Relaxed surfaces of Ni2Pt3 (P-1)

Miller indices refer to the conventional cell with roughly a = 4.6 Å, b = 4.7 Å, c = 7.0 Å, alpha = 71.3°, beta = 71.7°, gamma = 81.3°. A slab's termination, or an adsorbate's site, needn't be the most stable one. Unless it was free, the lattice is the bulk crystal's, which may come from another functional.

A (100) slab with H added as an adsorbate (HNi16Pt24, net moment 24 μB), relaxed in r2SCAN with the first 20 atoms held:
41
Lattice="-2.393 6.6821 0 -9.3169 0 0 0 0 20.8891" pbc="T T F"
Pt -5.095 0.749 5.855
Pt -0.437 0.749 5.855
Pt -7.466 4.667 5.919
Pt -2.807 4.667 5.919
Pt -9.787 6.018 5.904
Pt -5.129 6.018 5.904
Ni -7.435 2.045 5.957
Ni -2.776 2.045 5.957
Ni -9.787 3.363 5.964
Ni -5.129 3.363 5.964
Pt -8.229 0.628 8.09
Pt -3.57 0.628 8.09
Pt -5.905 2.097 8.084
Pt -1.247 2.097 8.084
Pt -8.212 3.464 8.149
Pt -3.554 3.464 8.149
Ni -10.543 4.697 8.102
Ni -5.885 4.697 8.102
Ni -8.287 6.02 8.106
Ni -3.628 6.02 8.106
Pt -11.4 5.872 10.243
Pt -6.748 5.87 10.24
Pt -6.661 0.557 10.313
Pt -1.996 0.557 10.3
Pt -8.968 2.018 10.309
Pt -4.337 2.017 10.299
Ni -6.683 3.308 10.273
Ni -2.01 3.311 10.286
Ni -9.076 4.638 10.282
Ni -4.425 4.63 10.287
Ni -5.137 0.595 12.435
Ni -0.49 0.597 12.434
Ni -9.84 5.948 12.427
Ni -5.169 5.967 12.418
Pt -2.82 1.892 12.536
Pt -9.842 3.306 12.48
Pt -5.177 3.317 12.475
Pt -7.499 4.659 12.46
Pt -2.841 4.655 12.462
Pt -7.483 1.877 12.623
H -7.303 1.829 14.168

A (100) slab with H added as an adsorbate (HNi16Pt24, net moment 24 μB), relaxed in r2SCAN with the first 20 atoms held:
41
Lattice="-2.393 6.6821 0 -9.3169 0 0 0 0 20.8891" pbc="T T F"
Pt -5.095 0.749 5.855
Pt -0.437 0.749 5.855
Pt -7.466 4.667 5.919
Pt -2.807 4.667 5.919
Pt -9.787 6.018 5.904
Pt -5.129 6.018 5.904
Ni -7.435 2.045 5.957
Ni -2.776 2.045 5.957
Ni -9.787 3.363 5.964
Ni -5.129 3.363 5.964
Pt -8.229 0.628 8.09
Pt -3.57 0.628 8.09
Pt -5.905 2.097 8.084
Pt -1.247 2.097 8.084
Pt -8.212 3.464 8.149
Pt -3.554 3.464 8.149
Ni -10.543 4.697 8.102
Ni -5.885 4.697 8.102
Ni -8.287 6.02 8.106
Ni -3.628 6.02 8.106
Pt -11.408 5.871 10.242
Pt -6.748 5.864 10.24
Pt -6.669 0.55 10.317
Pt -2.004 0.556 10.298
Pt -8.986 2.021 10.305
Pt -4.34 2.014 10.295
Ni -6.686 3.301 10.272
Ni -2.017 3.311 10.275
Ni -9.079 4.636 10.28
Ni -4.423 4.63 10.282
Ni -5.112 0.599 12.431
Ni -0.51 0.592 12.437
Ni -9.818 5.92 12.432
Ni -5.183 5.961 12.416
Pt -2.817 1.897 12.534
Pt -9.846 3.316 12.482
Pt -5.178 3.305 12.473
Pt -2.852 4.641 12.452
Pt -7.496 4.656 12.46
Pt -7.46 1.931 12.61
H -8.242 0.585 13.303

A (100) slab with H added as an adsorbate (HNi16Pt24, net moment 23.9 μB), relaxed in r2SCAN with the first 20 atoms held:
41
Lattice="-2.393 6.6821 0 -9.3169 0 0 0 0 20.8891" pbc="T T F"
Pt -5.095 0.749 5.855
Pt -0.437 0.749 5.855
Pt -7.466 4.667 5.919
Pt -2.807 4.667 5.919
Pt -9.787 6.018 5.904
Pt -5.129 6.018 5.904
Ni -7.435 2.045 5.957
Ni -2.776 2.045 5.957
Ni -9.787 3.363 5.964
Ni -5.129 3.363 5.964
Pt -8.229 0.628 8.09
Pt -3.57 0.628 8.09
Pt -5.905 2.097 8.084
Pt -1.247 2.097 8.084
Pt -8.212 3.464 8.149
Pt -3.554 3.464 8.149
Ni -10.543 4.697 8.102
Ni -5.885 4.697 8.102
Ni -8.287 6.02 8.106
Ni -3.628 6.02 8.106
Pt -11.405 5.866 10.241
Pt -6.745 5.866 10.241
Pt -1.996 0.545 10.315
Pt -6.657 0.553 10.3
Pt -8.995 2.01 10.298
Pt -4.318 2.022 10.302
Ni -6.673 3.305 10.283
Ni -2.015 3.303 10.268
Ni -9.084 4.626 10.289
Ni -4.419 4.635 10.28
Ni -5.145 0.598 12.427
Ni -0.503 0.572 12.44
Pt -2.839 4.613 12.447
Ni -5.165 5.933 12.433
Ni -9.837 5.96 12.42
Pt -7.487 1.886 12.533
Pt -9.821 3.328 12.475
Pt -5.188 3.292 12.483
Pt -7.495 4.659 12.464
Pt -2.826 1.898 12.607
H -2.037 0.626 13.403

A (100) slab with S added as an adsorbate (Ni16Pt24S, net moment 23.1 μB), relaxed in r2SCAN with the first 20 atoms held:
41
Lattice="-2.393 6.6821 0 -9.3169 0 0 0 0 20.8891" pbc="T T F"
Pt -5.095 0.749 5.855
Pt -0.437 0.749 5.855
Pt -7.466 4.667 5.919
Pt -2.807 4.667 5.919
Pt -9.787 6.018 5.904
Pt -5.129 6.018 5.904
Ni -7.435 2.045 5.957
Ni -2.776 2.045 5.957
Ni -9.787 3.363 5.964
Ni -5.129 3.363 5.964
Pt -8.229 0.628 8.09
Pt -3.57 0.628 8.09
Pt -5.905 2.097 8.084
Pt -1.247 2.097 8.084
Pt -8.212 3.464 8.149
Pt -3.554 3.464 8.149
Ni -10.543 4.697 8.102
Ni -5.885 4.697 8.102
Ni -8.287 6.02 8.106
Ni -3.628 6.02 8.106
Pt -11.405 5.863 10.225
Pt -6.743 5.875 10.244
Pt -6.653 0.551 10.317
Pt -2.007 0.557 10.31
Pt -8.992 2.02 10.291
Pt -4.327 2.015 10.307
Ni -6.671 3.322 10.279
Ni -2.026 3.294 10.29
Ni -9.06 4.641 10.282
Ni -4.427 4.631 10.286
Ni -0.406 0.605 12.411
Pt -2.813 4.659 12.445
Ni -9.833 5.972 12.424
Ni -5.224 0.579 12.462
Pt -7.47 1.919 12.523
Pt -9.825 3.303 12.478
Pt -5.18 3.352 12.464
Pt -7.524 4.636 12.482
Ni -5.132 5.904 12.451
Pt -2.795 1.955 12.637
S -3.721 0.356 13.952

A (100) slab with S added as an adsorbate (Ni16Pt24S, net moment 23.3 μB), relaxed in r2SCAN with the first 20 atoms held:
41
Lattice="-2.393 6.6821 0 -9.3169 0 0 0 0 20.8891" pbc="T T F"
Pt -5.095 0.749 5.855
Pt -0.437 0.749 5.855
Pt -7.466 4.667 5.919
Pt -2.807 4.667 5.919
Pt -9.787 6.018 5.904
Pt -5.129 6.018 5.904
Ni -7.435 2.045 5.957
Ni -2.776 2.045 5.957
Ni -9.787 3.363 5.964
Ni -5.129 3.363 5.964
Pt -8.229 0.628 8.09
Pt -3.57 0.628 8.09
Pt -5.905 2.097 8.084
Pt -1.247 2.097 8.084
Pt -8.212 3.464 8.149
Pt -3.554 3.464 8.149
Ni -10.543 4.697 8.102
Ni -5.885 4.697 8.102
Ni -8.287 6.02 8.106
Ni -3.628 6.02 8.106
Pt -11.396 5.857 10.232
Pt -6.745 5.864 10.247
Pt -1.998 0.547 10.288
Pt -6.646 0.553 10.306
Pt -8.964 1.999 10.317
Pt -4.338 2.03 10.31
Ni -6.656 3.294 10.282
Ni -2.002 3.298 10.277
Ni -9.056 4.628 10.278
Ni -4.418 4.619 10.305
Ni -5.056 0.515 12.429
Ni -0.494 0.555 12.431
Pt -2.823 4.636 12.446
Ni -9.842 5.89 12.404
Ni -5.135 5.935 12.388
Pt -2.749 1.861 12.538
Pt -9.83 3.301 12.477
Pt -7.497 4.632 12.457
Pt -7.567 1.825 12.611
Pt -5.115 3.325 12.588
S -5.814 1.701 14.043

A (100) slab with S added as an adsorbate (Ni16Pt24S, net moment 23.1 μB), relaxed in r2SCAN with the first 20 atoms held:
41
Lattice="-2.393 6.6821 0 -9.3169 0 0 0 0 20.8891" pbc="T T F"
Pt -5.095 0.749 5.855
Pt -0.437 0.749 5.855
Pt -7.466 4.667 5.919
Pt -2.807 4.667 5.919
Pt -9.787 6.018 5.904
Pt -5.129 6.018 5.904
Ni -7.435 2.045 5.957
Ni -2.776 2.045 5.957
Ni -9.787 3.363 5.964
Ni -5.129 3.363 5.964
Pt -8.229 0.628 8.09
Pt -3.57 0.628 8.09
Pt -5.905 2.097 8.084
Pt -1.247 2.097 8.084
Pt -8.212 3.464 8.149
Pt -3.554 3.464 8.149
Ni -10.543 4.697 8.102
Ni -5.885 4.697 8.102
Ni -8.287 6.02 8.106
Ni -3.628 6.02 8.106
Pt -11.412 5.864 10.239
Pt -6.652 0.541 10.287
Pt -2.005 0.552 10.283
Pt -8.993 1.997 10.304
Pt -4.311 2.017 10.316
Ni -6.673 3.303 10.283
Ni -2.023 3.303 10.282
Ni -9.079 4.615 10.278
Ni -4.42 4.638 10.276
Pt -6.732 5.863 10.268
Ni -5.181 0.581 12.431
Ni -0.43 0.562 12.423
Ni -9.824 5.95 12.418
Pt -7.479 1.878 12.535
Pt -9.835 3.332 12.463
Pt -5.209 3.287 12.48
Pt -7.524 4.634 12.471
Pt -2.853 4.602 12.454
Ni -5.239 5.907 12.451
Pt -2.859 1.903 12.653
S -1.864 0.331 13.976
